Relaxed point defects in NaAgLa4O8 (Pmna)

Each is one defect in a periodic cell, named by the atoms that it adds and removes. Nearby atoms may have rearranged, and its site needn't be the most stable one. Unless it was free, the lattice is the bulk crystal's, which may come from another functional.

One O vacancy (Ag8La32Na8O63, charge +2), relaxed in r2SCAN:
111
Lattice="0 11.7423 0 12.4444 0 0 0 5.8712 -11.7352" pbc="T T T"
Ag 6.157 8.791 -11.729
La 8.089 11.739 -11.732
Ag 6.223 14.656 -11.722
La 10.557 14.679 -11.734
O 6.185 10.358 -10.489
O 6.246 16.226 -10.503
O 0.209 7.568 -10.375
O 12.441 13.457 -10.396
O 9.331 7.29 -10.269
O 3.106 10.091 -10.272
O 9.331 10.225 -10.27
O 3.11 13.156 -10.27
O 9.332 13.152 -10.269
O 9.335 16.114 -10.27
O 3.11 16.292 -10.269
O 5.992 7.557 -10.175
O 6.224 13.453 -10.148
O 0.029 10.365 -10.046
O 12.422 16.229 -10.035
Na 6.192 5.871 -8.802
La 10.544 5.859 -8.799
Ag 0.059 8.793 -8.812
La 8.137 8.804 -8.789
La 1.874 11.734 -8.795
La 10.574 11.739 -8.807
Na 6.307 11.761 -8.791
La 4.336 14.671 -8.783
La 8.11 14.681 -8.807
Ag 12.442 14.657 -8.818
La 1.735 5.715 -8.66
La 4.466 8.941 -8.703
O 0.008 7.22 -7.581
O 3.128 7.36 -7.581
O 0.014 13.08 -7.608
O 6.192 4.136 -7.46
O 6.239 10.039 -7.427
O 9.326 10.319 -7.351
O 0.069 4.185 -7.27
O 3.093 4.421 -7.31
O 9.347 4.457 -7.33
O 9.346 7.377 -7.337
O 3.149 10.349 -7.324
O 3.106 13.249 -7.309
O 9.333 13.239 -7.339
O 0.012 10.014 -7.237
O 6.232 7.253 -7.083
O 6.202 13.098 -7.06
Ag 6.207 2.945 -5.861
La 4.379 5.843 -5.905
La 8.11 5.88 -5.853
Na 12.269 5.876 -5.851
La 1.893 8.792 -5.919
La 10.567 8.821 -5.87
Na 0.018 11.74 -5.873
La 8.093 11.741 -5.885
La 10.54 14.661 -5.862
La 1.88 2.929 -5.823
Ag 6.243 8.815 -5.848
La 4.343 11.771 -5.812
O 6.226 4.547 -4.678
O 6.212 10.386 -4.635
O 3.139 7.282 -4.499
O 0.039 7.631 -4.545
O 12.417 13.476 -4.528
O 3.15 4.356 -4.395
O 9.342 4.369 -4.397
O 9.36 7.291 -4.398
O 3.071 10.226 -4.411
O 9.322 10.239 -4.407
O 9.306 13.163 -4.405
O 6.249 7.601 -4.281
O 3.082 13.154 -4.307
O 6.183 13.499 -4.262
O 0.009 4.518 -4.167
O 12.437 10.42 -4.126
Ag 12.424 2.944 -2.957
La 1.879 5.901 -2.993
La 4.34 8.8 -2.981
Na 6.402 11.746 -2.954
La 10.556 11.75 -2.95
La 4.328 2.92 -2.887
La 8.096 2.95 -2.935
Na 6.203 5.868 -2.932
La 10.573 5.867 -2.919
Ag 0.012 8.816 -2.944
La 8.126 8.788 -2.941
La 1.844 11.714 -2.9
O 12.437 1.377 -1.728
O 0.018 7.225 -1.747
O 6.208 4.148 -1.562
O 9.322 1.506 -1.467
O 9.336 4.448 -1.454
O 3.071 4.477 -1.482
O 3.113 7.377 -1.495
O 9.331 7.366 -1.464
O 6.154 10.059 -1.532
O 3.126 10.291 -1.496
O 9.321 10.326 -1.475
O 12.424 4.164 -1.376
O 0.029 10.004 -1.343
O 6.215 1.351 -1.23
O 3.093 1.489 -1.223
O 6.205 7.21 -1.2
La 1.751 3.067 -0.107
La 4.485 11.588 -0.144
La 10.529 2.934 -0.014
La 4.345 5.861 -0.011
Na 12.362 5.889 -0.016
La 1.886 8.8 -0.022
Na 0.029 11.742 -0.004
La 8.125 11.728 -0.007

One Na vacancy (Ag8La32Na7O64, charge -1), loosely relaxed in r2SCAN:
111
Lattice="0 11.7423 0 12.4444 0 0 0 5.8712 -11.7352" pbc="T T T"
La 1.851 14.735 -11.733
Ag 6.223 14.672 -11.733
La 10.592 14.738 -11.73
O 6.229 10.412 -10.553
O 6.223 16.268 -10.537
O 0.003 7.614 -10.363
O -0.001 13.475 -10.399
O 3.128 7.281 -10.277
O 9.322 7.279 -10.277
O 3.096 10.223 -10.274
O 9.356 10.221 -10.277
O 3.1 13.161 -10.267
O 9.344 13.162 -10.266
O 3.125 16.109 -10.277
O 9.318 16.11 -10.276
O 6.226 7.616 -10.144
O 6.221 13.488 -10.131
O 0 10.414 -9.979
O 12.439 16.227 -10.005
La 1.841 5.876 -8.873
La 10.601 5.874 -8.867
Na 6.226 5.873 -8.804
Ag 0 8.811 -8.787
La 4.329 8.81 -8.808
La 8.123 8.811 -8.812
La 1.872 11.743 -8.805
Na 6.223 11.741 -8.797
La 10.569 11.743 -8.803
La 4.324 14.678 -8.803
La 8.123 14.678 -8.801
Ag 12.442 14.66 -8.795
O 0 7.204 -7.609
O 0.001 13.053 -7.602
O 6.222 4.122 -7.471
O 6.227 9.985 -7.476
O 3.094 4.467 -7.359
O 9.348 4.468 -7.355
O 3.1 7.383 -7.357
O 9.344 7.383 -7.353
O 3.115 10.336 -7.335
O 9.332 10.334 -7.335
O 3.112 13.253 -7.328
O 9.333 13.255 -7.328
O 12.442 4.103 -7.192
O -0.001 9.995 -7.174
O 6.221 7.201 -7.057
O 6.223 13.069 -7.048
La 1.887 2.937 -5.869
Na -0.001 5.866 -5.883
La 4.325 5.868 -5.891
La 8.119 5.867 -5.887
La 1.886 8.805 -5.87
Ag 6.224 8.806 -5.87
La 10.557 8.807 -5.867
La 4.327 11.745 -5.85
La 8.123 11.745 -5.851
Na 12.443 11.746 -5.855
Ag 6.223 14.677 -5.87
La 10.555 14.677 -5.869
O 6.223 4.542 -4.691
O 6.223 10.41 -4.682
O 0.001 7.616 -4.562
O 0 13.508 -4.544
O 3.113 4.359 -4.41
O 9.333 4.36 -4.408
O 3.113 7.275 -4.407
O 9.332 7.275 -4.405
O 3.098 10.231 -4.388
O 9.342 10.227 -4.386
O 3.094 13.145 -4.383
O 9.348 13.146 -4.381
O 6.222 7.628 -4.262
O 6.219 13.49 -4.268
O 0.002 4.561 -4.135
O 12.442 10.409 -4.13
La 4.322 2.933 -2.932
La 8.121 2.933 -2.937
Ag 0 2.953 -2.942
La 1.878 5.872 -2.93
Na 6.219 5.87 -2.943
La 10.572 5.873 -2.932
Ag 0 8.802 -2.95
La 4.319 8.802 -2.934
La 8.125 8.8 -2.93
La 1.844 11.734 -2.867
Na 6.23 11.739 -2.936
La 10.597 11.733 -2.87
O 0.004 7.2 -1.759
O 12.441 1.384 -1.734
O 6.226 4.122 -1.61
O 6.223 9.994 -1.597
O 3.126 1.5 -1.462
O 9.317 1.501 -1.464
O 9.346 4.45 -1.475
O 3.103 4.451 -1.471
O 3.099 7.391 -1.461
O 9.352 7.389 -1.462
O 3.129 10.331 -1.46
O 9.316 10.331 -1.459
O 12.443 10.001 -1.376
O 0 4.138 -1.339
O 6.221 1.341 -1.202
O 6.225 7.2 -1.189
La 8.089 0 -0.001
La 1.856 2.876 -0.011
Ag 6.225 2.94 -0.006
La 10.592 2.872 -0.013
La 4.318 5.869 -0.003
La 8.133 5.869 -0.002
Na 12.439 5.871 -0.002
La 4.358 11.742 -0.002

One Ag vacancy (Ag7La32Na8O64, charge -3), loosely relaxed in r2SCAN:
111
Lattice="0 11.7423 0 12.4444 0 0 0 5.8712 -11.7352" pbc="T T T"
La 4.47 11.596 -11.719
La 7.988 11.608 -11.711
Na 0.001 17.594 -11.734
O 6.227 16.309 -10.585
O 6.239 10.565 -10.456
O 12.439 7.594 -10.387
O 0.009 13.524 -10.431
O 3.076 7.3 -10.297
O 9.352 7.299 -10.304
O 3.089 10.211 -10.287
O 9.368 10.211 -10.287
O 3.145 13.131 -10.269
O 9.317 13.134 -10.268
O 3.118 16.108 -10.252
O 9.33 16.106 -10.257
O 6.228 13.586 -10.068
O 6.203 7.548 -9.979
O 0.004 10.394 -10.009
O 12.442 16.305 -9.947
La 7.979 8.797 -8.96
La 4.448 8.787 -8.941
La 1.901 5.886 -8.822
La 10.534 5.891 -8.823
Ag 12.442 8.801 -8.803
La 1.909 11.735 -8.818
La 10.543 11.731 -8.811
Ag 0.002 14.673 -8.793
La 4.331 14.684 -8.821
La 8.12 14.681 -8.824
Na 6.228 5.818 -8.748
Na 6.206 11.806 -8.739
O 12.435 7.206 -7.607
O 0.006 13.037 -7.649
O 6.225 4.072 -7.503
O 6.217 9.962 -7.485
O 3.125 7.382 -7.366
O 9.299 7.383 -7.373
O 3.099 4.466 -7.32
O 9.342 4.468 -7.32
O 3.11 10.357 -7.339
O 9.323 10.356 -7.346
O 3.11 13.265 -7.331
O 9.34 13.264 -7.331
O -0.001 4.073 -7.156
O 12.437 9.99 -7.204
O 6.212 7.15 -6.973
O 6.221 13.049 -7.002
Ag 6.219 2.939 -5.868
La 4.336 5.871 -5.87
La 8.098 5.871 -5.869
Na 12.44 5.871 -5.87
La 1.922 8.802 -5.913
Ag 6.219 8.803 -5.869
La 10.513 8.797 -5.924
Na 0.011 11.742 -5.87
La 4.336 11.741 -5.867
La 8.104 11.741 -5.87
La 1.922 2.939 -5.821
La 10.516 2.943 -5.818
O 6.216 4.592 -4.765
O 6.224 10.434 -4.735
O 12.442 7.668 -4.582
O 12.439 13.492 -4.533
O 3.128 4.359 -4.369
O 9.302 4.358 -4.368
O 3.099 7.274 -4.415
O 9.341 7.273 -4.419
O 3.11 10.217 -4.402
O 9.34 10.219 -4.409
O 3.11 13.125 -4.394
O 9.325 13.128 -4.395
O 6.215 13.521 -4.253
O 6.222 7.67 -4.235
O 12.438 4.535 -4.13
O 0.006 10.445 -4.09
Na 6.223 5.924 -2.989
Na 6.206 11.677 -2.998
Ag 12.443 2.939 -2.935
La 1.902 5.854 -2.915
La 10.536 5.851 -2.917
Ag 0.002 8.81 -2.945
La 4.332 8.798 -2.912
La 8.118 8.803 -2.918
La 1.908 11.747 -2.917
La 10.544 11.753 -2.93
La 7.98 2.946 -2.784
La 4.452 2.952 -2.79
O 6.21 4.194 -1.758
O 0 7.178 -1.791
O 0.003 1.346 -1.73
O 6.231 9.898 -1.669
O 9.364 1.529 -1.456
O 3.119 7.374 -1.483
O 9.331 7.378 -1.484
O 9.319 10.349 -1.472
O 3.145 10.35 -1.465
O 3.086 1.532 -1.448
O 12.441 4.147 -1.351
O 3.08 4.443 -1.438
O 9.355 4.441 -1.439
O 6.229 1.176 -1.281
O 0.01 9.958 -1.307
O 6.223 7.176 -1.152
La 4.466 0.147 -0.014
La 7.988 0.131 -0.031
La 1.857 2.938 0
La 10.583 2.933 -0.004
Na 12.44 5.888 -0.005
La 1.953 8.804 0
Ag 6.226 8.807 -0.001
La 10.506 8.806 -0.002

One Ag vacancy (Ag7La32Na8O64, charge -2, atomic moments summing to 0.9 μB), loosely relaxed in r2SCAN:
111
Lattice="0 11.7423 0 12.4444 0 0 0 5.8712 -11.7352" pbc="T T T"
La 4.427 11.628 -11.73
La 8.027 11.638 -11.727
Na -0.001 17.597 -11.734
O 6.226 16.299 -10.577
O 6.236 10.539 -10.468
O 12.439 7.596 -10.387
O 0.006 13.515 -10.422
O 3.076 7.296 -10.284
O 9.354 7.296 -10.293
O 3.087 10.221 -10.28
O 9.366 10.222 -10.285
O 3.141 13.135 -10.271
O 9.317 13.137 -10.273
O 3.118 16.11 -10.259
O 9.328 16.108 -10.265
O 6.227 13.554 -10.09
O 6.209 7.558 -10.004
O 0.002 10.391 -10.012
O 12.439 16.298 -9.958
La 4.411 8.799 -8.912
La 8.023 8.808 -8.927
Na 6.234 5.826 -8.763
La 1.891 5.876 -8.815
La 10.541 5.883 -8.816
Ag 12.441 8.803 -8.802
La 1.898 11.741 -8.811
La 10.546 11.738 -8.805
La 4.331 14.684 -8.817
La 8.121 14.68 -8.819
Ag 12.443 14.675 -8.794
Na 6.211 11.791 -8.747
O 12.435 7.213 -7.6
O 0.004 13.048 -7.639
O 6.226 4.089 -7.492
O 6.219 9.966 -7.482
O 3.122 7.385 -7.362
O 9.302 7.386 -7.368
O 3.105 4.466 -7.325
O 9.337 4.468 -7.326
O 3.113 10.348 -7.341
O 9.323 10.344 -7.348
O 3.114 13.26 -7.333
O 9.336 13.263 -7.335
O 12.443 4.082 -7.163
O 12.438 9.997 -7.208
O 6.21 7.169 -7.002
O 6.222 13.057 -7.017
Ag 6.22 2.937 -5.87
Na 0.001 5.871 -5.869
La 4.337 5.869 -5.868
La 8.099 5.869 -5.871
La 1.915 8.803 -5.895
Ag 6.22 8.804 -5.868
La 10.521 8.798 -5.907
Na 0.004 11.742 -5.869
La 4.339 11.744 -5.867
La 8.11 11.743 -5.871
La 1.918 2.939 -5.837
La 10.519 2.942 -5.832
O 6.217 4.572 -4.736
O 6.228 10.426 -4.721
O 12.442 7.658 -4.573
O 12.439 13.487 -4.53
O 3.126 4.356 -4.372
O 9.306 4.358 -4.373
O 3.105 7.274 -4.412
O 9.334 7.273 -4.416
O 3.116 10.222 -4.401
O 9.335 10.221 -4.407
O 3.112 13.134 -4.393
O 9.324 13.137 -4.391
O 6.215 13.516 -4.256
O 6.222 7.653 -4.245
O 12.439 4.529 -4.137
O 0.006 10.435 -4.098
Na 6.23 5.915 -2.976
Na 6.21 11.693 -2.991
Ag -0.001 2.938 -2.935
La 1.899 5.861 -2.917
La 10.542 5.861 -2.922
Ag 0.001 8.808 -2.943
La 4.327 8.798 -2.916
La 8.123 8.803 -2.92
La 1.901 11.742 -2.923
La 10.549 11.746 -2.936
La 4.411 2.938 -2.821
La 8.022 2.936 -2.824
O 0 7.184 -1.782
O 0.001 1.349 -1.725
O 6.215 4.184 -1.734
O 6.23 9.928 -1.648
O 3.085 1.519 -1.451
O 9.361 1.518 -1.46
O 9.353 4.445 -1.452
O 3.121 7.372 -1.473
O 9.327 7.375 -1.478
O 3.141 10.347 -1.46
O 9.319 10.349 -1.467
O 12.442 4.147 -1.352
O 3.084 4.445 -1.447
O 6.225 1.203 -1.271
O 0.009 9.967 -1.314
O 6.222 7.183 -1.161
La 4.427 0.116 -0.002
La 8.021 0.104 -0.016
La 1.871 2.938 -0.001
La 10.57 2.935 -0.006
Na 12.439 5.886 -0.005
La 1.936 8.802 0
Ag 6.225 8.806 -0.001
La 10.517 8.803 -0.005

One La vacancy (Ag8La31Na8O64, charge -3), relaxed in r2SCAN:
111
Lattice="0 11.7423 0 12.4444 0 0 0 5.8712 -11.7352" pbc="T T T"
La 10.584 8.878 -11.683
La 2.011 14.823 -11.682
O 6.114 10.415 -10.519
O 6.545 16.159 -10.479
O 0.02 7.625 -10.407
O 0.035 13.513 -10.429
Na 4.879 5.914 -10.34
O 9.4 7.285 -10.262
O 3.041 10.251 -10.285
O 9.316 13.157 -10.294
O 9.516 16.109 -10.298
O 3.124 7.368 -10.158
O 9.237 10.241 -10.249
O 3.128 13.161 -10.244
O 6.244 13.439 -10.151
O 6.324 7.658 -10.128
O 3.216 16.064 -10.135
O 12.329 10.437 -9.972
O 0.134 16.295 -9.996
La 8.095 14.803 -8.879
La 1.949 5.887 -8.829
La 10.637 5.876 -8.809
La 8.078 8.706 -8.776
Ag 0.006 8.82 -8.806
La 4.36 8.845 -8.814
Na 6.388 11.744 -8.788
La 10.493 11.748 -8.786
La 1.881 11.752 -8.8
Ag 0.02 14.684 -8.817
La 4.393 14.654 -8.746
O 0.061 7.221 -7.608
O 12.399 13.074 -7.632
O 6.254 4.154 -7.447
O 9.368 4.476 -7.365
O 6.239 10.035 -7.435
O 3.122 4.457 -7.288
O 3.16 7.396 -7.298
O 9.395 7.36 -7.34
O 3.12 10.348 -7.339
O 9.314 10.322 -7.306
O 3.09 13.247 -7.323
O 9.28 13.266 -7.32
O 12.431 4.118 -7.2
O 0.009 9.996 -7.195
O 6.267 7.244 -7.108
O 6.191 13.078 -7.062
La 8.058 5.86 -5.952
La 10.526 2.936 -5.87
Na 0.044 5.868 -5.869
La 4.396 5.878 -5.903
La 1.922 8.809 -5.868
Ag 6.243 8.806 -5.869
La 10.563 8.802 -5.875
Na 0.038 11.745 -5.87
La 1.895 14.676 -5.867
Ag 6.236 14.676 -5.87
La 4.401 11.737 -5.827
La 8.066 11.748 -5.795
O 6.188 4.532 -4.678
O 6.279 10.368 -4.632
O 0.004 7.616 -4.544
O 12.428 13.493 -4.538
O 9.276 4.347 -4.425
O 3.086 4.365 -4.408
O 3.108 7.262 -4.392
O 9.308 7.289 -4.44
O 3.166 10.214 -4.434
O 9.402 10.248 -4.405
O 9.367 13.134 -4.379
O 3.122 13.154 -4.445
O 6.227 7.575 -4.305
O 6.247 13.454 -4.293
O 12.395 4.537 -4.107
O 0.069 10.39 -4.132
La 4.392 2.957 -2.99
Na 6.391 5.865 -2.951
La 10.491 5.865 -2.96
La 8.071 8.907 -2.971
La 8.094 2.807 -2.866
Ag 0.021 2.927 -2.921
La 1.874 5.853 -2.929
Ag 0.006 8.791 -2.933
La 4.357 8.759 -2.918
La 1.952 11.723 -2.909
La 10.638 11.737 -2.935
O 12.322 7.175 -1.766
O 0.133 1.315 -1.745
O 3.217 1.545 -1.601
O 6.247 4.171 -1.59
O 6.324 9.952 -1.612
O 3.123 10.241 -1.577
O 3.133 4.45 -1.49
O 9.318 4.454 -1.451
O 9.23 7.369 -1.498
O 9.4 10.325 -1.485
O 9.515 1.502 -1.448
O 3.033 7.358 -1.448
Na 4.88 11.693 -1.406
O 6.543 1.452 -1.264
O 0.039 4.099 -1.31
O 0.023 9.987 -1.333
O 6.106 7.197 -1.222
La 2.013 2.787 -0.053
La 10.581 8.731 -0.064
Ag 6.27 2.957 0.001
Na 0.243 5.871 -0.002
La 4.32 5.871 0.001
La 8.036 5.868 -0.004
Ag 6.27 8.783 -0.005
La 8.128 11.741 -0.006
Na 12.269 11.742 -0.002

One La vacancy (Ag8La31Na8O64, charge -2, atomic moments summing to 0.9 μB), loosely relaxed in r2SCAN:
111
Lattice="0 11.7423 0 12.4444 0 0 0 5.8712 -11.7352" pbc="T T T"
Ag 6.268 8.836 -11.733
La 10.58 8.879 -11.68
La 1.975 14.788 -11.68
O 6.098 10.421 -10.519
O 6.546 16.152 -10.481
O 0.04 7.624 -10.404
O 0.04 13.512 -10.429
Na 4.916 5.916 -10.316
O 9.406 7.283 -10.262
O 3.033 10.239 -10.281
O 9.319 13.154 -10.293
O 9.52 16.106 -10.298
O 3.141 7.347 -10.191
O 9.234 10.242 -10.25
O 3.121 13.171 -10.239
O 3.221 16.092 -10.164
O 6.325 7.675 -10.12
O 6.234 13.439 -10.149
O 12.336 10.432 -9.975
O 0.149 16.29 -9.999
La 8.101 14.799 -8.883
La 1.923 5.89 -8.811
La 10.635 5.871 -8.807
La 8.088 8.702 -8.777
Ag 0.013 8.82 -8.803
La 4.376 8.86 -8.808
Na 6.409 11.745 -8.786
La 10.493 11.743 -8.783
La 1.872 11.752 -8.789
Ag 0.024 14.682 -8.816
La 4.408 14.64 -8.741
O 0.068 7.22 -7.606
O 12.401 13.075 -7.631
O 6.243 4.152 -7.446
O 9.366 4.47 -7.365
O 6.224 10.028 -7.438
O 3.118 4.451 -7.316
O 3.153 7.399 -7.324
O 9.396 7.353 -7.34
O 3.125 10.348 -7.329
O 9.302 10.321 -7.304
O 3.096 13.247 -7.318
O 9.277 13.263 -7.318
O 12.437 4.122 -7.206
O 0.008 9.996 -7.195
O 6.26 7.243 -7.109
O 6.176 13.085 -7.066
La 8.062 5.855 -5.955
La 10.529 2.936 -5.87
Na 0.024 5.867 -5.867
La 4.396 5.877 -5.92
La 1.916 8.808 -5.868
Ag 6.238 8.805 -5.87
La 10.559 8.802 -5.876
Na 0.02 11.745 -5.872
La 1.887 14.675 -5.868
Ag 6.229 14.676 -5.869
La 4.401 11.734 -5.812
La 8.066 11.752 -5.791
O 6.174 4.526 -4.672
O 6.27 10.367 -4.633
O 0.004 7.616 -4.544
O 12.434 13.487 -4.532
O 9.272 4.347 -4.428
O 3.093 4.363 -4.417
O 3.119 7.263 -4.402
O 9.297 7.292 -4.44
O 3.158 10.21 -4.407
O 9.404 10.256 -4.407
O 9.365 13.14 -4.38
O 3.116 13.158 -4.421
O 6.215 7.581 -4.303
O 6.237 13.457 -4.293
O 12.398 4.534 -4.11
O 0.076 10.391 -4.134
La 4.407 2.968 -2.996
Na 6.408 5.868 -2.953
La 10.489 5.866 -2.964
La 8.085 8.912 -2.969
La 8.099 2.811 -2.861
Ag 0.024 2.928 -2.923
La 1.867 5.856 -2.945
La 4.378 8.747 -2.924
Ag 0.012 8.791 -2.936
La 1.925 11.724 -2.925
La 10.636 11.743 -2.937
O 12.327 7.179 -1.766
O 0.146 1.32 -1.74
O 3.223 1.519 -1.571
O 6.238 4.173 -1.591
O 6.327 9.939 -1.619
O 3.125 4.443 -1.497
O 9.319 4.456 -1.451
O 3.026 7.372 -1.455
O 9.23 7.367 -1.497
O 3.145 10.264 -1.54
O 9.409 10.326 -1.485
O 9.518 1.504 -1.447
Na 4.919 11.696 -1.425
O 6.548 1.461 -1.259
O 0.043 4.1 -1.312
O 0.043 9.986 -1.335
O 6.092 7.193 -1.223
La 1.976 2.822 -0.054
La 10.578 8.729 -0.064
Na 0.216 5.871 -0.003
La 4.319 5.872 0.001
La 8.033 5.869 -0.002
Ag 6.268 8.776 -0.007
La 8.144 11.739 -0.006
Na 12.259 11.741 -0.002

One interstitial O atom (Ag8La32Na8O65, charge -2), relaxed in r2SCAN:
113
Lattice="0 11.7423 0 12.4444 0 0 0 5.8712 -11.7352" pbc="T T T"
Na 0.172 11.758 -11.696
La 4.265 11.773 -11.653
La 1.775 14.679 -11.725
Ag 6.172 14.673 -11.732
O 6.264 10.377 -10.501
O 6.113 16.271 -10.541
O 0.022 7.608 -10.445
O 12.259 13.518 -10.417
O 3.108 7.245 -10.285
O 9.342 7.29 -10.283
O 9.387 10.246 -10.3
O 9.248 13.125 -10.257
O 2.99 16.136 -10.323
O 9.214 16.089 -10.26
O 6.293 7.577 -10.171
O 3.145 10.199 -10.233
O 2.992 13.169 -10.243
O 6.154 13.456 -10.149
O 0.062 10.404 -9.981
O 12.337 16.307 -10.013
La 10.639 11.77 -8.874
La 4.326 14.789 -8.906
La 10.5 5.848 -8.805
La 1.8 5.883 -8.806
Na 6.343 5.864 -8.805
La 4.377 8.676 -8.796
Ag 12.432 8.779 -8.823
La 8.142 8.872 -8.834
Ag 12.385 14.706 -8.815
Na 5.985 11.734 -8.749
La 8.096 14.596 -8.725
La 1.955 11.666 -8.518
O 12.263 7.171 -7.636
O 0.111 13.141 -7.618
O 6.22 4.135 -7.464
O 6.399 9.995 -7.455
O 3.05 4.447 -7.382
O 3.454 10.216 -7.387
O 9.468 10.323 -7.366
O 3.454 13.281 -7.433
O 9.281 4.451 -7.308
O 2.953 7.38 -7.317
O 9.207 7.358 -7.349
O 9.506 13.264 -7.327
O 12.428 4.141 -7.203
O 0.068 9.973 -7.249
O 6.063 7.214 -7.071
O 6.499 13.103 -7.073
Ag 6.264 2.936 -5.866
Na 0.357 5.871 -5.869
La 4.198 5.881 -5.864
La 8.003 5.866 -5.873
La 10.597 8.693 -5.926
Ag 6.27 8.804 -5.867
O 1.883 11.725 -5.87
La 8.231 11.732 -5.878
Na 12.161 11.741 -5.87
La 4.422 11.753 -5.858
La 1.936 14.386 -5.944
La 10.594 3.038 -5.819
La 1.949 9.124 -5.786
O 6.064 4.532 -4.668
O 6.509 10.377 -4.659
O 12.428 7.599 -4.534
O 0.055 13.507 -4.494
O 2.954 4.376 -4.417
O 9.205 4.375 -4.396
O 9.28 7.281 -4.435
O 9.511 10.212 -4.42
O 9.452 13.153 -4.38
O 3.049 7.307 -4.343
O 6.206 7.603 -4.272
O 3.47 10.22 -4.28
O 3.412 13.283 -4.347
O 6.358 13.489 -4.273
O 12.268 4.567 -4.105
O 0.117 10.341 -4.116
La 1.951 11.817 -3.202
La 8.095 8.884 -3.021
Na 6.007 11.735 -2.974
La 8.131 2.864 -2.912
Ag 12.43 2.959 -2.919
La 4.37 3.065 -2.941
La 1.799 5.865 -2.927
Na 6.342 5.876 -2.93
La 10.498 5.885 -2.938
Ag 12.386 8.775 -2.921
La 10.636 11.712 -2.874
La 4.324 8.695 -2.817
O 0.054 1.333 -1.762
O 12.325 7.172 -1.726
O 6.291 4.159 -1.567
O 6.159 10.019 -1.577
O 3.147 1.545 -1.499
O 9.335 4.442 -1.465
O 9.208 7.385 -1.485
O 2.988 10.315 -1.477
O 9.25 10.352 -1.49
O 9.377 1.487 -1.449
O 3.109 4.501 -1.448
O 2.982 7.349 -1.398
O 0.02 4.132 -1.299
O 12.264 9.96 -1.318
O 6.259 1.359 -1.231
O 6.107 7.206 -1.19
La 4.265 11.713 -0.074
La 8.055 0.021 -0.003
La 1.917 2.937 0.001
Ag 6.253 2.933 0
La 10.599 2.93 -0.01
La 8.055 5.839 -0.002
La 10.446 8.799 -0.005
Na 0.162 11.724 -0.045

One interstitial O atom (Ag8La32Na8O65, charge -1, atomic moments summing to 0.9 μB), loosely relaxed in r2SCAN:
113
Lattice="0 11.7423 0 12.4444 0 0 0 5.8712 -11.7352" pbc="T T T"
La 4.313 5.88 -11.731
La 1.907 8.821 -11.726
Na 0.058 11.74 -11.72
La 4.305 11.77 -11.688
La 1.829 14.694 -11.709
Ag 6.206 14.678 -11.731
O 6.251 10.391 -10.521
O 6.155 16.273 -10.533
O 0.01 7.62 -10.444
O 12.358 13.5 -10.406
O 3.088 7.28 -10.257
O 9.3 7.282 -10.29
O 9.366 10.23 -10.294
O 9.3 13.117 -10.258
O 3.068 13.189 -10.25
O 9.253 16.074 -10.272
O 3.03 16.151 -10.282
O 6.194 7.596 -10.153
O 3.138 10.234 -10.232
O 6.197 13.469 -10.149
O 0.052 10.408 -9.974
O 12.372 16.295 -10.006
La 4.369 14.794 -8.876
La 1.808 5.888 -8.79
Na 6.371 5.875 -8.801
La 10.5 5.852 -8.818
La 4.333 8.725 -8.778
Ag 12.402 8.778 -8.82
La 8.089 8.857 -8.842
La 10.611 11.727 -8.832
Na 6.055 11.752 -8.775
Ag 12.415 14.699 -8.812
La 1.92 11.761 -8.668
La 8.121 14.597 -8.74
O 12.269 7.166 -7.643
O 0.082 13.127 -7.614
O 6.264 4.151 -7.451
O 6.255 9.996 -7.465
O 3.085 4.493 -7.354
O 9.189 7.348 -7.367
O 9.349 10.314 -7.37
O 3.403 13.347 -7.403
O 9.317 4.442 -7.318
O 2.962 7.415 -7.297
O 3.281 10.296 -7.348
O 9.48 13.246 -7.319
O 0.026 4.133 -7.204
O 12.356 9.937 -7.227
O 6.064 7.221 -7.075
O 6.455 13.108 -7.075
O 1.946 11.513 -6.121
Ag 6.256 2.941 -5.866
La 8.015 5.845 -5.882
Na 0.248 5.877 -5.868
La 10.547 8.703 -5.945
Ag 6.235 8.808 -5.868
La 8.199 11.742 -5.859
Na 12.232 11.725 -5.88
La 1.951 14.537 -5.94
La 10.601 3.003 -5.827
La 4.243 5.914 -5.849
La 1.89 9.018 -5.758
La 4.419 11.778 -5.843
O 6.082 4.524 -4.657
O 6.455 10.385 -4.662
O 12.422 7.616 -4.537
O 0.076 13.491 -4.538
O 2.989 4.379 -4.414
O 9.225 4.356 -4.401
O 9.273 7.265 -4.434
O 9.492 10.214 -4.421
O 9.432 13.149 -4.378
O 3.285 13.237 -4.361
O 3.052 7.306 -4.339
O 6.203 7.602 -4.277
O 3.412 10.226 -4.266
O 6.291 13.474 -4.281
O 12.314 4.542 -4.119
O 0.148 10.374 -4.1
La 10.506 5.873 -2.952
La 8.109 8.869 -3.007
Na 6.01 11.729 -2.953
La 1.978 11.777 -3.033
Ag 0.016 2.933 -2.94
La 8.125 2.865 -2.913
La 4.356 3.038 -2.948
La 1.813 5.868 -2.912
Na 6.362 5.873 -2.931
Ag 12.416 8.786 -2.921
La 10.641 11.712 -2.897
La 4.349 8.718 -2.829
O 0.084 1.319 -1.77
O 12.337 7.182 -1.738
O 6.273 4.142 -1.582
O 6.222 10.017 -1.579
O 3.162 1.54 -1.469
O 9.387 1.478 -1.461
O 9.332 4.438 -1.469
O 3.114 4.49 -1.454
O 9.242 7.378 -1.486
O 9.31 10.332 -1.491
O 3.012 7.359 -1.409
O 3.066 10.334 -1.433
O 0.019 4.112 -1.325
O 12.353 9.969 -1.316
O 6.263 1.349 -1.216
O 6.141 7.212 -1.194
Ag 6.231 2.934 -0.001
La 10.575 2.923 -0.008
La 8.074 5.849 0
La 10.495 8.785 -0.008
Na 0.106 11.736 -0.02
La 8.079 11.727 -0.031
